Relaxed structures: amorphous SiO2/HfO2 with an oxide layer of 75% Ho and 25% Mo

Each slab has the added oxide between SiO2 below and HfO2 above. Learned potentials melted, quenched and relaxed it. DFT then relaxed only its middle, for up to 12 steps.

A slab (Hf24Ho6Mo2O111Si24), relaxed in r2SCAN:
167
Lattice="10.5 0 0 0 10.5 0 0 0 30" pbc="T T F"
O 7.251 0.693 5.497
O 0.292 7.362 5.528
O 4.544 0.043 5.58
O 9.718 9.804 5.613
O 3.735 7.748 5.722
O 1.915 9.595 5.652
O 0.119 4.393 5.945
O 5.562 2.706 5.97
Si 5.759 1.071 6.134
Si 0.486 8.895 6.097
Si 3.477 9.357 6.103
Si 8.717 0.44 6.229
O 9.642 1.796 6.227
O 4.323 5.068 6.227
Si 0.344 5.976 6.424
Si 3.5 6.407 6.684
Si 5.507 4.121 6.842
Si 10.071 3.192 6.939
O 1.92 6.02 6.902
O 6.832 5.11 6.974
O 9.479 6.137 7.354
O 5.866 0.78 7.73
O 8.721 3.647 7.704
O 0.529 8.757 7.731
O 3.595 9.379 7.731
O 8.28 10.356 7.7
Si 8.234 5.179 7.841
O 4.152 6.838 8.111
O 6.113 8.684 8.117
O 0.654 3.058 8.156
O 5.189 3.599 8.35
Si 6.819 10.139 8.383
Si 4.563 8.34 8.535
O 0.574 0.648 8.727
Si 0.458 9.596 9.103
Si 0.338 2.122 9.458
O 8.043 5.209 9.456
Si 4.917 3.394 9.918
O 9.608 9.401 9.933
O 7.11 10.368 9.946
O 9.584 2.97 10.126
O 4.55 8.573 10.127
O 1.653 9.022 10.054
O 3.687 2.4 10.331
O 4.399 4.85 10.447
Si 8.895 4.39 10.603
O 2.276 6.467 10.572
O 7.632 7.932 10.644
O 6.202 2.784 10.682
O 1.229 1.862 10.779
Si 8.229 9.478 10.754
O 9.925 5.524 11.174
Si 1.845 7.912 11.207
Si 3.159 5.344 11.326
Si 2.53 2.472 11.456
Si 4.511 8.985 11.677
O 2.186 4.057 11.757
O 8.008 4.075 11.898
O 4.27 0.037 12.004
O 0.475 7.74 12.047
Si 7.081 7.475 12.082
Si 6.787 3.056 12.192
O 3.091 8.332 12.185
O 6.252 6.16 12.297
O 8.337 9.909 12.262
Si 9.925 6.544 12.435
O 5.908 8.636 12.484
O 3.509 5.814 12.817
O 2.783 1.841 12.939
O 8.501 7.241 12.952
O 5.548 3.693 13.056
O 7.349 1.952 13.207
Si 3.794 0.644 13.444
O 10.453 5.874 13.789
Hf 5.293 5.508 13.938
Ho 1.914 4.974 14.145
Ho 7.426 10.482 14.126
O 5.046 1.081 14.274
O 3.005 10.002 14.387
O 4.627 7.428 14.699
O 1.898 7.273 14.812
Ho 6.121 2.716 15.13
O 3.88 4.668 15.186
Mo 3.228 8.33 15.202
O 6.591 4.907 15.303
O 9.148 9.842 15.3
Ho 9.649 7.537 15.385
O 5.928 9.5 15.646
O 1.618 4.201 16.076
O 7.404 1.348 16.187
O 7.674 7.688 16.205
O 10.037 2.322 16.346
O 9.357 5.349 16.541
Hf 9.334 0.594 16.925
O 4.846 2.657 16.904
O 3.241 8.295 16.958
Hf 3.416 3.957 17.105
O 0.092 8.062 17.094
Hf 0.03 3.931 17.241
Ho 7.261 5.779 17.159
Mo 6.557 8.938 17.183
O 5.707 7.534 17.823
O 8.094 9.481 18.11
O 0.461 0.239 18.155
O 4.319 5.376 18.198
O 5.547 10.266 18.252
Ho 6.393 1.983 18.37
O 2.038 3.471 18.574
O 1.438 6.016 18.553
O 8.453 1.401 18.68
O 7.056 4.178 18.775
Hf 3.3 7.201 18.844
O 8.556 6.555 18.851
Hf 10.416 7.451 18.886
O 10.026 3.925 19.26
O 1.821 8.4 19.418
O 4.945 2.829 19.795
Hf 1.175 10.269 19.905
Hf 1.343 4.664 20.046
O 4.462 8.272 19.968
Hf 8.562 10.449 20.035
Hf 5.09 4.684 20.071
Hf 8.454 5.039 20.076
O 9.945 8.971 20.105
Hf 4.805 10.145 20.157
O 3.061 0.516 20.466
O 3.215 5.723 20.507
O 6.64 0.542 20.576
O 10.186 0.945 20.695
O 6.641 5.827 20.694
O 10.301 5.991 20.659
O 1.422 4.734 22.263
O 4.922 4.732 22.261
O 8.419 4.735 22.264
O 1.423 9.985 22.26
O 4.92 9.981 22.262
O 8.419 9.984 22.259
O 1.422 2.011 22.456
O 4.921 2.008 22.456
O 8.421 2.01 22.455
O 1.42 7.259 22.454
O 4.921 7.257 22.456
O 8.42 7.259 22.455
Hf 3.17 0.894 22.747
Hf 6.67 0.894 22.746
Hf 10.171 0.897 22.743
Hf 3.17 6.143 22.744
Hf 6.67 6.143 22.747
Hf 10.17 6.145 22.747
Hf 1.422 3.48 23.847
Hf 4.922 3.478 23.845
Hf 8.421 3.479 23.846
Hf 1.422 8.73 23.843
Hf 4.921 8.727 23.845
Hf 8.421 8.73 23.843
O 3.172 4.771 24.218
O 6.668 4.77 24.219
O 10.171 4.773 24.22
O 3.17 10.02 24.219
O 6.671 10.021 24.218
O 10.17 10.023 24.212
O 3.171 2.33 24.273
O 6.672 2.329 24.272
O 10.171 2.331 24.271
O 3.17 7.579 24.269
O 6.671 7.58 24.272
O 10.171 7.582 24.271

A slab (Hf24Ho6Mo2O111Si24), relaxed in r2SCAN:
167
Lattice="10.5 0 0 0 10.5 0 0 0 30" pbc="T T F"
O 6.674 5.241 5.427
O 9.338 4.465 5.568
O 5.724 2.921 5.671
O 8.583 6.984 5.657
O 5.652 0.36 5.801
O 0.932 2.723 5.944
O 3.814 4.537 5.882
O 0.122 8.522 5.899
O 7.84 9.416 5.895
O 5.369 8.294 6.047
O 1.144 0.239 6.142
Si 5.435 4.437 6.126
Si 8.158 5.497 6.057
O 3.397 1.702 6.234
O 3.029 6.829 6.263
Si 9.041 8.372 6.313
Si 5.002 1.686 6.417
Si 0.051 3.935 6.521
Si 6.322 9.556 6.461
Si 1.845 1.586 6.644
O 1.177 5.092 6.744
Si 1.333 9.261 6.745
Si 2.759 5.348 6.845
O 2.973 9.179 6.788
Si 4.019 7.942 6.879
O 5.596 4.886 7.688
O 8.157 5.403 7.684
O 9.838 3.473 7.916
O 8.956 8.503 7.935
O 5.412 1.902 7.962
O 6.14 9.698 8.079
O 1.737 1.59 8.264
O 4.577 7.365 8.316
O 0.969 8.95 8.302
O 3.217 5.222 8.428
Si 8.679 4.283 8.735
Si 4.744 5.787 8.741
Si 9.995 9.21 8.947
O 9.903 0.354 8.997
O 7.448 3.324 9.193
Si 6.148 2.356 9.335
Si 0.725 1.235 9.504
Si 5.583 10.061 9.542
O 4.008 10.444 9.668
O 6.423 0.885 10.052
O 9.409 4.812 10.077
O 5.568 6.008 10.135
O 5.07 3.203 10.172
O 0.388 2.609 10.291
O 5.721 8.696 10.424
O 1.519 0.201 10.51
O 9.632 8.72 10.462
O 3.344 6.909 10.739
Si 0.122 4.087 10.903
O 1.354 5.13 10.906
Si 4.945 7.327 10.908
Si 3.078 0.29 10.972
O 3.2 1.836 11.408
Si 4.333 2.993 11.622
Si 2.672 5.708 11.656
Si 8.859 9.137 11.837
O 3.649 4.444 11.92
O 8.198 0.008 12.11
O 3.525 9.738 12.144
O 10.208 3.866 12.459
O 5.086 7.496 12.507
O 5.327 2.488 12.728
O 8.699 7.935 12.837
O 2.358 6.442 13.072
Si 4.46 8.867 13.198
O 7.937 2.79 13.423
Ho 6.585 1.041 13.515
O 5.639 9.671 13.889
Mo 9.365 3.384 14.035
O 10.447 1.995 14.442
O 3.575 8.353 14.457
O 9.181 5.082 14.589
Ho 8.175 6.945 14.687
Mo 2.19 6.976 14.901
O 0.849 8.133 15.053
O 1.469 5.415 15.241
O 6.13 1.488 15.526
O 6.467 7.281 15.65
O 9.11 3.169 16.117
Ho 4.972 8.486 16.34
O 9.153 10.281 16.433
Hf 10.376 1.54 16.546
O 3.085 7.066 16.486
O 9.414 7.05 16.46
Ho 10.396 4.94 16.656
Si 5.16 1.571 16.789
Hf 10.414 8.823 16.835
O 1.263 0.053 16.96
O 4.337 0.128 16.985
O 4.193 2.861 16.966
O 1.174 2.966 17.076
O 6.224 1.604 18.123
Hf 2.741 3.462 18.303
O 1.365 5.299 18.296
O 1.331 8.385 18.308
O 6.596 8.511 18.276
O 9.338 1.637 18.399
O 6.673 5.25 18.433
O 3.924 8.493 18.447
Hf 2.71 10.225 18.439
O 3.903 5.193 18.517
O 9.224 5.155 18.499
Ho 7.795 3.379 18.566
O 9.256 8.604 18.553
Ho 7.844 10.37 18.591
Hf 2.659 6.809 18.837
Hf 7.793 6.859 18.826
O 3.242 1.577 18.937
O 1.107 10.452 19.825
O 1.143 3.259 19.855
Hf 5.037 1.627 20.029
Hf 0.072 5.06 20.032
Hf 5.284 5.069 20.008
Hf 5.286 8.664 20.032
Hf 10.466 1.647 20.098
O 6.325 3.264 20.123
Hf 0.056 8.62 20.093
O 6.307 10.436 20.137
O 1.178 6.849 20.312
O 6.428 6.911 20.304
O 3.865 3.455 20.445
O 3.816 10.194 20.436
O 9.139 3.36 20.474
O 3.882 6.877 20.483
O 9.113 6.884 20.457
O 9.136 10.37 20.495
O 5.011 1.603 22.134
O 10.262 1.611 22.138
O 5.005 5.106 22.129
O 10.256 5.12 22.135
O 5.012 8.601 22.137
O 10.264 8.625 22.146
O 2.481 1.609 22.33
O 7.731 1.61 22.334
O 2.476 5.109 22.322
O 7.728 5.115 22.328
O 2.482 8.612 22.333
O 7.734 8.614 22.341
Hf 3.592 3.36 22.611
Hf 8.841 3.364 22.615
Hf 3.596 6.858 22.612
Hf 8.846 6.864 22.625
Hf 3.597 10.36 22.617
Hf 8.85 10.364 22.629
Hf 1.008 1.613 23.723
Hf 6.257 1.607 23.722
Hf 1.008 5.112 23.718
Hf 6.254 5.108 23.717
Hf 1.014 8.614 23.728
Hf 6.259 8.607 23.725
O 2.151 3.363 24.14
O 4.957 3.359 24.087
O 7.399 3.36 24.14
O 10.208 3.371 24.089
O 2.158 6.858 24.14
O 4.961 6.852 24.09
O 7.404 6.857 24.149
O 10.215 6.868 24.098
O 2.157 10.364 24.146
O 4.962 10.356 24.095
O 10.213 10.372 24.109
O 7.404 10.361 24.151

A slab (Hf24Ho6Mo2O111Si24), relaxed in r2SCAN:
167
Lattice="10.5 0 0 0 10.5 0 0 0 30" pbc="T T F"
O 9.456 5.36 5.449
O 4.896 7.964 5.445
O 6.75 5.894 5.471
O 4.37 0.25 5.746
O 0.571 7.324 5.746
O 1.628 4.806 5.832
O 2.514 9.02 5.847
O 4.18 5.397 5.903
Si 5.356 6.507 6.064
O 6.089 2.103 6.212
O 3.513 2.834 6.19
Si 0.357 5.767 6.185
Si 4.083 9.208 6.17
O 0.042 10.028 6.2
Si 8.049 5.33 6.276
Si 1.043 8.726 6.406
Si 3.06 4.377 6.504
Si 4.574 1.642 6.564
O 7.927 3.803 6.784
O 8.487 1.21 6.981
Si 7.349 2.369 7.193
Si 9.803 0.37 7.404
O 8.207 6.273 7.596
O 5.62 6.753 7.647
O 0.142 5.611 7.805
O 4.476 9.098 7.75
O 1.114 8.47 7.998
O 0.369 1.413 8.108
O 2.906 4.525 8.127
O 4.504 1.344 8.168
O 9.441 9.755 8.532
Si 4.758 7.742 8.584
O 6.78 2.412 8.729
Si 9.351 6.058 8.71
O 3.315 7.041 8.751
Si 0.017 8.71 9.156
Si 3.18 5.558 9.289
Si 5.464 1.634 9.422
O 9.677 7.405 9.514
Si 0.417 1.686 9.752
O 9.075 5.016 9.896
O 5.49 7.903 9.971
O 5.741 0.319 10.238
O 0.343 3.214 10.24
O 4.493 5.185 10.184
O 1.88 5.493 10.206
O 1.787 0.955 10.328
O 4.614 2.602 10.427
O 9.656 1.102 10.626
O 0.724 9.134 10.568
Si 9.889 4.262 11.069
Si 4.566 3.965 11.245
O 8.088 9.617 11.276
Si 1.747 10.143 11.28
Ho 6.048 9.174 11.441
Si 8.513 0.572 11.628
O 3.073 9.278 11.729
Si 1.989 5.272 11.788
O 7.335 1.662 11.989
O 8.668 3.816 12.034
O 5.931 3.999 12.144
O 3.161 4.145 12.126
O 0.423 5.003 12.107
O 2.51 6.675 12.375
Si 7.285 3.194 12.559
O 1.258 0.239 12.765
Si 3.26 8.008 12.782
O 4.86 7.838 13.035
O 9.163 0.45 13.216
O 0.22 2.735 13.401
O 7.421 8.822 13.895
Mo 0.203 1.151 13.958
O 7.242 3.225 14.187
O 2.53 8.375 14.203
O 1.632 4.882 14.804
Hf 6.121 7.758 14.8
O 1.627 1.945 15.327
O 4.687 9.249 15.325
Ho 8.436 10 15.317
O 0.143 10.28 15.38
O 6.834 0.981 15.539
O 9.163 1.877 15.523
Si 7.627 2.431 15.544
O 6.768 6.073 15.471
Si 3.433 8.206 15.526
O 4.167 6.793 15.809
Mo 1.788 3.671 15.95
O 3.415 3.847 16.746
Ho 5.422 5.158 16.716
O 7.015 8.79 16.665
Ho 5.375 0.121 16.827
O 6.953 3.223 16.844
O 2.662 8.744 16.811
Ho 1.64 0.186 16.89
O 3.534 1.167 17.167
O 0.558 3.851 17.218
O 5.593 6.651 18.463
O 5.232 9.321 18.625
O 8.91 9.476 18.574
O 5.528 1.469 18.713
O 1.504 1.604 18.655
Hf 3.6 2.569 18.654
O 8.724 4.174 18.744
Hf 7.113 8.258 18.664
O 8.8 1.692 18.787
O 1.475 6.861 18.782
O 8.756 6.952 18.774
Ho 3.354 8.132 18.845
O 1.455 9.49 18.756
O 5.13 4.032 18.875
Hf 7.083 2.936 19.024
Hf 10.422 2.994 19.065
Hf 10.406 8.198 19.229
O 2.343 3.998 19.407
Hf 8.71 5.547 20.246
Hf 5.431 5.628 20.229
Hf 5.258 0.155 20.276
Hf 1.686 0.299 20.308
Hf 8.741 0.283 20.255
Hf 1.664 5.586 20.287
O 7.047 9.596 20.301
O 7.01 4.363 20.526
O 10.47 4.423 20.474
O 3.433 9.632 20.453
O 3.536 1.667 20.559
O 3.556 6.571 20.596
O 7.034 1.638 20.741
O 0.007 1.686 20.744
O 6.962 6.918 20.686
O 10.431 9.619 20.695
O 10.416 6.908 20.803
O 1.742 0.489 22.393
O 5.252 0.489 22.394
O 8.743 0.487 22.397
O 1.742 5.739 22.393
O 5.249 5.74 22.395
O 8.743 5.736 22.397
O 1.741 3.012 22.586
O 5.244 3.014 22.587
O 8.741 3.012 22.593
O 1.744 8.263 22.585
O 5.246 8.264 22.589
O 8.744 8.262 22.591
Hf 3.494 1.9 22.877
Hf 6.993 1.896 22.882
Hf 10.492 1.897 22.88
Hf 3.495 7.149 22.877
Hf 6.995 7.147 22.881
Hf 10.493 7.148 22.878
Hf 1.743 4.483 23.975
Hf 5.244 4.483 23.977
Hf 8.743 4.483 23.98
Hf 1.746 9.733 23.975
Hf 5.247 9.733 23.977
Hf 8.746 9.732 23.98
O 3.495 0.526 24.345
O 3.493 5.776 24.347
O 6.994 0.523 24.356
O 10.494 0.525 24.352
O 3.492 3.335 24.401
O 6.991 3.333 24.407
O 10.494 3.335 24.404
O 6.993 5.773 24.354
O 10.492 5.775 24.351
O 3.495 8.586 24.402
O 6.995 8.582 24.406
O 10.497 8.585 24.403

A slab (Hf24Ho6Mo2O111Si24), relaxed in r2SCAN:
167
Lattice="10.5 0 0 0 10.5 0 0 0 30" pbc="T T F"
O 3.771 7.743 5.446
O 9.585 5.311 5.549
O 9.933 0.17 5.724
O 9.465 2.635 5.672
O 1.26 6.575 5.723
O 5.697 9.625 5.726
O 1.648 9.165 5.824
O 7.476 1.032 6.087
Si 2.315 7.725 6.142
O 9.752 8.157 6.102
O 6.062 6.858 6.217
Si 5.131 8.196 6.233
Si 10.224 6.617 6.287
Si 9.016 1.282 6.44
O 4.958 1.707 6.423
Si 0.182 9.459 6.44
Si 6.038 0.501 6.549
Si 9.757 3.975 6.478
O 5.662 4.224 6.791
O 0.708 3.971 7.195
Si 4.71 3.021 7.361
O 3.136 3.356 7.389
Si 5.891 5.716 7.391
O 8.655 4.036 7.666
O 2.402 7.455 7.752
O 4.741 8.423 7.804
O 9.818 6.382 7.859
O 0.458 9.829 8.016
O 6.136 0.165 8.109
O 9.345 1.273 8.061
Si 1.774 3.389 8.26
O 4.539 5.926 8.283
O 7.151 5.95 8.38
Si 8.667 5.42 8.5
Si 3.788 7.325 8.559
O 1.317 1.88 8.691
Si 0.189 0.711 8.849
O 5.104 2.772 8.905
Si 5.377 1.121 9.28
O 2.147 4.364 9.408
O 4.023 0.293 9.792
O 9.16 5.678 10.086
O 3.862 7.539 10.172
O 10.141 0.475 10.344
O 6.366 1.294 10.534
Si 2.191 4.753 10.937
O 1.274 6.07 10.934
Si 10.196 6.186 11.281
Si 3.658 10.24 11.309
O 3.679 5.163 11.352
Si 4.33 6.652 11.469
O 5.962 6.406 11.646
O 2.322 9.285 11.566
O 1.519 3.541 11.749
O 10.306 7.752 11.843
Si 9.567 0.69 11.862
O 5.225 9.868 11.9
Si 6.379 0.584 11.979
O 7.977 0.278 12.178
O 3.325 1.039 12.212
O 9.714 2.282 12.212
O 9.933 5.002 12.399
Si 0.936 8.847 12.499
Si 0.153 3.553 12.631
O 0.037 10.206 12.7
O 4.061 7.258 12.931
O 5.743 1.627 13.137
Mo 6.063 6.171 13.539
Si 4.098 1.422 13.581
O 5.202 4.73 13.946
O 7.647 5.518 13.867
O 1.478 8.348 13.942
O 3.27 2.685 14.101
O 0.608 3.449 14.156
O 4.134 0.234 14.682
O 8.452 1.637 14.834
Ho 6.977 3.359 14.761
Ho 3.688 8.427 14.806
O 5.879 7.407 14.854
Si 1.908 2.91 15
O 9.377 9.3 15.318
O 1.429 1.53 15.656
Mo 8.498 0.206 15.898
O 2.288 4.088 15.995
Ho 0.534 7.733 16.024
O 5.537 2.513 16.073
O 2.73 7.101 16.218
O 6.795 10.335 16.168
O 7.648 4.244 16.544
O 9.382 6.451 16.477
Hf 4.844 0.643 16.703
Ho 7.213 6.624 16.808
O 4.327 9.191 16.82
O 5.329 5.309 16.851
O 1.504 9.411 17.077
Hf 3.263 5.312 17.188
O 9.281 0.656 17.433
Hf 1.226 0.887 17.547
Ho 9.681 4.582 17.674
O 3.223 1.113 17.879
Hf 6.001 3.609 17.889
O 1.162 5.739 18.025
O 0.578 2.776 18.171
O 7.15 8.2 18.214
Hf 3.093 8.486 18.294
O 5.768 1.39 18.357
O 4.04 3.962 18.575
O 3.849 6.646 18.693
O 7.912 3.038 18.776
O 8.048 5.772 18.99
O 1.21 8.157 19.281
O 0.786 0.463 19.531
Ho 7.857 0.927 19.557
O 3.918 9.662 19.632
Hf 4.271 1.041 19.897
Hf 7.708 7.6 19.945
O 6.024 4.311 20.019
O 10.054 4.519 20.006
Hf 0.983 6.108 19.994
O 8.806 9.519 20.009
Hf 0.86 2.783 20.159
O 2.196 4.452 20.303
Hf 4.164 5.355 20.279
Hf 8.006 4.128 20.403
Hf 0.205 9.314 20.474
O 2.623 1.82 20.72
O 9.409 2.057 20.727
O 6.016 6.891 20.736
O 9.727 7.185 20.716
O 6.076 1.362 20.772
O 2.686 6.813 20.846
O 4.301 3.17 22.346
O 7.8 3.171 22.349
O 0.796 3.171 22.352
O 0.801 8.422 22.362
O 4.303 8.422 22.362
O 7.804 8.425 22.363
O 0.8 0.644 22.549
O 4.3 0.643 22.548
O 0.802 5.896 22.549
O 4.302 5.896 22.545
O 7.8 0.643 22.556
O 7.801 5.898 22.55
Hf 2.55 1.76 22.832
Hf 6.05 1.759 22.834
Hf 9.55 1.761 22.838
Hf 2.552 7.013 22.843
Hf 6.051 7.014 22.842
Hf 9.552 7.014 22.844
Hf 0.8 4.424 23.936
Hf 4.3 4.423 23.93
Hf 7.799 4.423 23.934
Hf 0.8 9.678 23.945
Hf 4.3 9.677 23.945
Hf 7.801 9.675 23.948
O 2.551 3.131 24.301
O 6.049 3.129 24.303
O 9.547 3.131 24.309
O 2.55 8.384 24.316
O 6.052 8.381 24.318
O 9.553 8.383 24.319
O 2.55 0.327 24.366
O 6.047 0.324 24.37
O 9.551 0.326 24.37
O 2.552 5.572 24.363
O 6.048 5.57 24.363
O 9.55 5.571 24.364

A slab (Hf24Ho6Mo2O111Si24), relaxed in r2SCAN:
167
Lattice="10.5 0 0 0 10.5 0 0 0 30" pbc="T T F"
O 0.125 0.099 5.411
O 0.422 7.996 5.468
O 2.744 9.601 5.618
O 8.546 9.056 5.715
O 8.246 1.367 5.835
Si 1.164 9.407 5.877
O 7.656 3.997 6.02
O 8.871 6.288 5.978
Si 9.131 0.048 6.118
Si 9.46 7.758 6.198
O 4.395 0.877 6.568
O 6.388 6.367 6.555
O 4.925 8.612 6.633
Si 7.792 2.586 6.825
Si 7.702 5.45 6.754
Si 3.871 9.848 6.803
O 3.899 6.18 7.275
Si 5.206 7.167 7.316
O 3.931 3.467 7.379
O 6.352 2.299 7.479
O 1.158 9.436 7.488
Si 4.771 2.083 7.611
O 9.299 10.493 7.747
O 9.624 7.905 7.834
O 8.867 2.793 8.036
Si 3.706 4.853 8.211
Si 10.282 9.322 8.295
O 7.91 5.144 8.36
O 3.472 9.816 8.39
O 2.251 5.004 8.91
O 5.641 7.363 8.881
O 4.45 1.598 9.124
Si 8.786 3.986 9.147
O 4.809 4.729 9.376
O 10.3 4.446 9.491
Si 4.032 0.105 9.679
O 10.323 9.551 9.887
Si 1.308 4.259 10.007
O 1.708 2.677 10.215
O 5.289 9.722 10.205
Si 5.373 8.083 10.272
O 7.97 3.499 10.395
Ho 5.852 3.443 10.637
O 2.906 0.361 10.794
O 3.976 7.593 10.965
O 6.585 7.573 11.219
Si 1.918 1.514 11.334
Si 9.823 10.241 11.265
O 8.453 0.601 11.37
O 1.418 4.841 11.529
O 0.475 0.83 11.687
O 4.519 2.662 12.012
O 6.807 5.037 12.274
O 9.601 9.064 12.328
Si 6.624 6.653 12.543
O 10.391 6.661 12.542
Si 3.833 7.61 12.582
O 7.133 2.462 12.694
O 2.224 2.11 12.834
Si 1.182 5.762 12.837
Si 7.856 0.978 12.868
O 2.554 6.684 13.038
O 5.122 6.728 13.202
Si 9.429 7.756 13.238
Si 7.568 3.927 13.255
O 3.853 9.018 13.262
Si 3.813 2.505 13.443
O 9.117 4.116 13.428
O 7.904 7.178 13.374
O 6.86 10.376 13.405
Ho 0.222 2.751 13.76
O 9.077 1.223 13.939
O 3.663 3.891 14.233
O 1.104 4.941 14.233
O 4.262 1.297 14.382
Ho 5.221 9.933 14.605
O 6.752 4.125 14.684
O 9.969 8.135 14.692
Ho 3.325 5.745 15.088
O 2.082 7.897 15.669
O 5.526 8.016 15.712
O 0.114 2.591 15.823
Ho 9.15 0.897 16.177
Mo 0.483 8.141 16.294
Mo 6.367 3.996 16.476
O 5.057 5.603 16.546
O 0.196 9.89 16.529
O 5.057 2.963 16.574
Ho 0.229 4.556 16.673
O 7.431 5.976 16.739
Si 6.059 6.934 16.716
O 7.767 2.808 16.832
O 10.13 6.654 16.823
O 7.707 9.889 16.762
O 2.185 5.533 16.863
O 6.221 7.493 18.268
O 1.059 8.178 18.34
O 6.51 4.271 18.521
O 9.106 0.929 18.573
O 1.19 3.974 18.564
O 9.118 4.389 18.604
O 1.321 0.808 18.704
O 3.788 0.757 18.723
O 6.577 0.963 18.692
O 3.588 7.777 18.713
Hf 7.768 9.722 18.677
O 3.725 4.213 18.811
Hf 2.591 5.94 18.763
O 8.795 7.862 18.813
Hf 7.827 6.071 18.897
Hf 7.758 2.575 19.008
Hf 2.513 2.462 19.133
Hf 2.47 9.59 19.067
O 1.052 6.103 20.062
Hf 5.094 7.747 20.122
Hf 10.347 7.867 20.122
O 6.261 9.427 20.1
Hf 5.208 0.78 20.165
Hf 10.428 0.801 20.198
Hf 5.176 4.32 20.217
Hf 10.444 4.301 20.193
O 6.372 6.06 20.341
O 6.338 2.634 20.48
O 1.103 9.516 20.519
O 1.119 2.539 20.589
O 9.081 2.582 20.6
O 3.825 6.028 20.616
O 9.1 6.03 20.623
O 3.804 9.522 20.646
O 9.079 9.663 20.572
O 3.835 2.497 20.672
O 4.97 0.801 22.296
O 10.222 0.802 22.308
O 4.97 4.308 22.301
O 10.221 4.305 22.309
O 4.969 7.801 22.298
O 10.222 7.799 22.308
O 2.443 0.801 22.494
O 7.694 0.802 22.497
O 2.44 4.305 22.488
O 7.695 4.303 22.498
O 2.439 7.799 22.494
O 7.694 7.803 22.5
Hf 3.559 2.554 22.776
Hf 8.812 2.552 22.788
Hf 3.56 6.052 22.78
Hf 8.812 6.054 22.792
Hf 3.557 9.55 22.778
Hf 8.81 9.553 22.79
Hf 0.977 0.801 23.889
Hf 6.22 0.801 23.882
Hf 0.978 4.301 23.889
Hf 6.224 4.303 23.885
Hf 0.975 7.8 23.892
Hf 6.219 7.802 23.886
O 4.927 2.553 24.25
O 2.124 2.554 24.305
O 7.368 2.552 24.309
O 10.181 2.552 24.262
O 2.124 6.047 24.312
O 4.926 6.061 24.259
O 7.367 6.051 24.314
O 10.179 6.058 24.268
O 2.125 9.549 24.311
O 4.926 9.554 24.251
O 7.368 9.553 24.314
O 10.183 9.554 24.261
